Relaxed structures: I4/mmm NbPd3(112) on Pm-3m FeNi3(110)

2 cells of NbPd3(112) on 3 of FeNi3(110), with [11-1] along [1-10]; the film is strained by +2.1% and −4.6% in the plane and +1.1% along its normal. The learned potential PET-MAD placed the film on the substrate, for up to three pairs of terminations. DFT then relaxed up to 6 Å on each side of the interface, with the rest of the substrate held and the rest of the film rigid, and the same atoms of each slab alone.

The interface (15 Fe, 12 Nb, 45 Ni and 36 Pd atoms), relaxed in r2SCAN+rVV10:
108
Lattice="0 4.9563 0 -10.5138 0 0 0 0 38.4" pbc="T T F"
Ni -8.761 1.239 6.888
Ni -5.257 1.239 6.888
Ni -1.752 1.239 6.888
Ni -8.761 3.717 6.888
Ni -5.257 3.717 6.888
Ni -1.752 3.717 6.888
Fe -7.009 0 8.127
Fe -3.505 0 8.127
Fe 0 0 8.127
Ni -7.009 2.478 8.127
Ni -3.505 2.478 8.127
Ni 0 2.478 8.127
Ni -8.761 1.239 9.366
Ni -5.257 1.239 9.366
Ni -1.752 1.239 9.366
Ni -8.761 3.717 9.366
Ni -5.257 3.717 9.366
Ni -1.752 3.717 9.366
Ni -7.009 0 10.605
Ni -3.505 0 10.605
Ni 0 0 10.605
Fe -7.009 2.478 10.605
Fe -3.505 2.478 10.605
Fe 0 2.478 10.605
Ni -8.761 1.239 11.844
Ni -5.257 1.239 11.844
Ni -1.752 1.239 11.844
Ni -8.761 3.717 11.844
Ni -5.257 3.717 11.844
Ni -1.752 3.717 11.844
Fe -10.507 0 13.083
Ni -10.506 2.476 13.08
Ni -7.008 2.475 13.088
Ni -3.513 2.475 13.08
Fe -7.008 4.955 13.082
Fe -3.512 4.955 13.075
Ni -8.745 1.232 14.325
Ni -5.272 1.236 14.329
Ni -1.755 1.237 14.306
Ni -8.749 3.714 14.338
Ni -5.269 3.719 14.325
Ni -1.752 3.718 14.303
Ni -10.502 0 15.54
Ni -3.516 0.003 15.53
Fe -10.497 2.465 15.54
Fe -7.011 2.466 15.607
Fe -3.52 2.474 15.56
Ni -7.011 4.953 15.578
Ni -1.742 3.693 16.729
Ni -8.781 1.235 16.845
Ni -1.748 1.244 16.766
Ni -5.24 3.7 16.833
Ni -5.244 1.212 16.883
Ni -8.784 3.706 16.859
Fe -3.399 4.897 17.921
Ni -3.486 2.444 17.985
Ni -6.985 2.474 18.034
Ni -0.048 2.47 17.988
Fe -7.024 4.945 17.977
Fe -0.084 4.949 17.998
Pd -8.84 3.707 19.662
Pd -2.178 1.244 19.847
Nb -4.928 1.323 19.822
Nb -10.106 1.3 20.107
Pd -0.98 3.731 20.051
Pd -6.203 3.764 20.091
Pd -3.617 3.784 20.115
Pd -7.549 1.206 20.157
Pd -3.561 2.136 22.262
Pd -0.943 2.131 22.317
Pd -6.178 2.165 22.336
Pd -10.11 4.575 22.265
Nb -7.51 4.612 22.326
Pd -4.886 4.634 22.322
Nb -2.249 4.675 22.263
Pd -8.818 2.175 22.351
Pd -8.828 0.575 24.592
Pd -6.198 0.577 24.59
Pd -3.565 0.594 24.582
Pd -0.935 0.578 24.58
Nb -10.148 3.067 24.606
Pd -7.505 3.052 24.616
Nb -4.869 3.068 24.58
Pd -2.256 3.068 24.575
Pd -10.139 1.506 26.868
Nb -7.51 1.506 26.868
Pd -4.881 1.506 26.868
Nb -2.253 1.506 26.868
Pd -8.824 3.984 26.869
Pd -6.195 3.984 26.869
Pd -3.567 3.984 26.869
Pd -0.938 3.984 26.869
Pd -8.823 2.42 29.136
Pd -6.194 2.421 29.136
Pd -3.566 2.42 29.136
Pd -0.937 2.421 29.136
Pd -7.511 4.92 29.146
Pd -2.254 4.92 29.146
Nb -10.137 4.88 29.223
Nb -4.88 4.88 29.223
Nb -7.509 3.358 31.263
Nb -2.252 3.358 31.263
Pd -8.83 0.824 31.416
Pd -6.187 0.823 31.415
Pd -3.573 0.824 31.416
Pd -0.93 0.823 31.415
Pd -10.139 3.333 31.514
Pd -4.882 3.333 31.514

The strained slab of I4/mmm NbPd3(112) alone (12 Nb and 36 Pd atoms), relaxed in r2SCAN+rVV10:
48
Lattice="0 4.9563 0 -10.5138 0 0 0 0 25.6" pbc="T T F"
Pd -7.508 1.207 6.984
Pd -2.251 1.207 6.984
Pd -8.808 3.732 7.113
Pd -6.207 3.733 7.113
Pd -3.551 3.732 7.113
Pd -0.951 3.733 7.113
Nb -10.136 1.217 7.266
Nb -4.879 1.217 7.266
Nb -7.508 4.641 9.265
Nb -2.251 4.641 9.265
Pd -8.818 2.12 9.392
Pd -6.199 2.12 9.392
Pd -3.561 2.12 9.392
Pd -0.942 2.12 9.392
Pd -10.137 4.593 9.392
Pd -4.88 4.593 9.392
Pd -8.819 0.568 11.658
Pd -6.199 0.568 11.658
Pd -3.562 0.568 11.658
Pd -0.942 0.568 11.658
Nb -10.137 3.038 11.689
Nb -4.88 3.038 11.689
Pd -7.509 3.062 11.657
Pd -2.252 3.062 11.657
Pd -10.139 1.502 13.937
Nb -7.51 1.501 13.936
Pd -4.882 1.502 13.937
Nb -2.253 1.501 13.936
Pd -8.825 3.98 13.938
Pd -6.195 3.98 13.937
Pd -3.568 3.98 13.938
Pd -0.938 3.98 13.937
Pd -8.823 2.416 16.204
Pd -6.194 2.417 16.204
Pd -3.566 2.416 16.204
Pd -0.937 2.417 16.204
Pd -7.511 4.916 16.214
Pd -2.254 4.916 16.214
Nb -10.137 4.875 16.292
Nb -4.88 4.875 16.292
Nb -7.509 3.353 18.332
Nb -2.252 3.353 18.332
Pd -8.83 0.82 18.485
Pd -6.187 0.819 18.483
Pd -3.573 0.82 18.485
Pd -0.93 0.819 18.483
Pd -10.139 3.329 18.582
Pd -4.882 3.329 18.582

The interface (15 Fe, 12 Nb, 45 Ni and 36 Pd atoms), relaxed in r2SCAN+rVV10:
108
Lattice="0 4.9563 0 -10.5138 0 0 0 0 38.4" pbc="T T F"
Ni -7.009 0 6.894
Ni -3.505 0 6.894
Ni 0 0 6.894
Fe -7.009 2.478 6.894
Fe -3.505 2.478 6.894
Fe 0 2.478 6.894
Ni -8.761 1.239 8.133
Ni -5.257 1.239 8.133
Ni -1.752 1.239 8.133
Ni -8.761 3.717 8.133
Ni -5.257 3.717 8.133
Ni -1.752 3.717 8.133
Fe -7.009 0 9.372
Fe -3.505 0 9.372
Fe 0 0 9.372
Ni -7.009 2.478 9.372
Ni -3.505 2.478 9.372
Ni 0 2.478 9.372
Ni -8.761 1.239 10.611
Ni -5.257 1.239 10.611
Ni -1.752 1.239 10.611
Ni -8.761 3.717 10.611
Ni -5.257 3.717 10.611
Ni -1.752 3.717 10.611
Ni -7.009 0 11.85
Ni -3.505 0 11.85
Ni 0 0 11.85
Fe -7.009 2.478 11.85
Fe -3.505 2.478 11.85
Fe 0 2.478 11.85
Ni -8.757 1.239 13.087
Ni -5.257 1.239 13.092
Ni -1.757 1.239 13.087
Ni -8.757 3.72 13.089
Ni -5.257 3.719 13.09
Ni -1.757 3.72 13.09
Fe 0 0.003 14.337
Ni -7.005 2.48 14.339
Ni -3.509 2.48 14.339
Ni 0 2.482 14.322
Fe -6.997 0.003 14.36
Fe -3.517 0.003 14.36
Ni -8.75 1.251 15.553
Ni -5.256 1.256 15.575
Ni -1.764 1.251 15.554
Ni -8.745 3.713 15.56
Ni -5.256 3.706 15.57
Ni -1.769 3.713 15.56
Ni 0 0.013 16.743
Ni -7.023 0.001 16.823
Ni -3.49 0.001 16.823
Fe 0 2.494 16.828
Fe -7.045 2.48 16.921
Fe -3.468 2.48 16.922
Ni -8.84 1.231 17.984
Ni -5.257 1.202 17.986
Ni -1.673 1.231 17.985
Ni -5.257 3.735 17.974
Ni -8.839 3.751 17.997
Ni -1.674 3.751 17.998
Nb -10.51 2.482 19.791
Pd -6.592 0.006 19.858
Pd -3.913 0.006 19.853
Pd -7.825 2.451 19.991
Pd -2.679 2.45 19.996
Pd -9.222 0.031 20.131
Pd -1.283 0.03 20.131
Nb -5.252 2.529 20.092
Pd -5.252 0.856 22.244
Pd -10.509 0.9 22.342
Nb -7.876 0.924 22.265
Nb -2.628 0.923 22.267
Pd -9.2 3.37 22.294
Pd -6.574 3.393 22.303
Pd -3.931 3.394 22.304
Pd -1.305 3.371 22.296
Pd -9.19 1.824 24.581
Pd -6.562 1.819 24.569
Pd -3.943 1.818 24.569
Pd -1.314 1.823 24.581
Nb -10.509 4.299 24.568
Pd -7.882 4.301 24.578
Nb -5.253 4.304 24.581
Pd -2.623 4.3 24.579
Pd -9.196 0.266 26.855
Pd -6.566 0.266 26.854
Pd -3.939 0.266 26.855
Pd -1.309 0.266 26.854
Pd -10.51 2.744 26.854
Nb -7.881 2.743 26.853
Pd -5.253 2.744 26.854
Nb -2.624 2.743 26.853
Pd -7.882 1.202 29.131
Pd -2.625 1.202 29.131
Pd -9.194 3.658 29.121
Pd -6.565 3.659 29.121
Pd -3.937 3.658 29.121
Pd -1.308 3.659 29.121
Nb -10.508 1.161 29.209
Nb -5.251 1.161 29.209
Nb -7.88 4.595 31.249
Nb -2.623 4.595 31.249
Pd -9.201 2.062 31.402
Pd -6.558 2.061 31.4
Pd -3.944 2.062 31.402
Pd -1.301 2.061 31.4
Pd -10.51 4.571 31.499
Pd -5.253 4.571 31.499
